Relaxed crystal structures

Ni5CuTe2 (I4/mmm), relaxed in PBE:
{"group": "I4/mmm", "cell": {"a": 3.648, "c": 20.034}, "sites": [["Ni", "2a", 0, 0, 0], ["Cu", "2b", 0, 0, 0.5], ["Ni", "8g", 0, 0.5, 0.0859], ["Te", "4e", 0, 0, 0.1712]]}

Ni7Cu3Te2 (P-4m2), relaxed in PBE:
{"group": "P-4m2", "cell": {"a": 3.612, "c": 13.803}, "sites": [["Ni", "1a", 0, 0, 0], ["Cu", "1b", 0.5, 0.5, 0], ["Ni", "2g", 0, 0.5, 0.127], ["Cu", "2g", 0, 0.5, 0.8737], ["Ni", "2e", 0, 0, 0.2533], ["Ni", "2f", 0.5, 0.5, 0.253], ["Te", "2g", 0, 0.5, 0.3788]]}

Ni7Zn2Te (P4/nmm), relaxed in PBE:
{"group": "P4/nmm", "origin": 2, "cell": {"a": 3.64, "c": 20.802}, "sites": [["Ni", "2a", 0.75, 0.25, 0], ["Ni", "2c", 0.25, 0.25, 0.0839], ["Zn", "2c", 0.25, 0.25, 0.9167], ["Ni", "4f", 0.75, 0.25, 0.1664], ["Zn", "2c", 0.25, 0.25, 0.2508], ["Ni", "2c", 0.25, 0.25, 0.7501], ["Ni", "4f", 0.75, 0.25, 0.3344], ["Te", "2c", 0.25, 0.25, 0.5835]]}
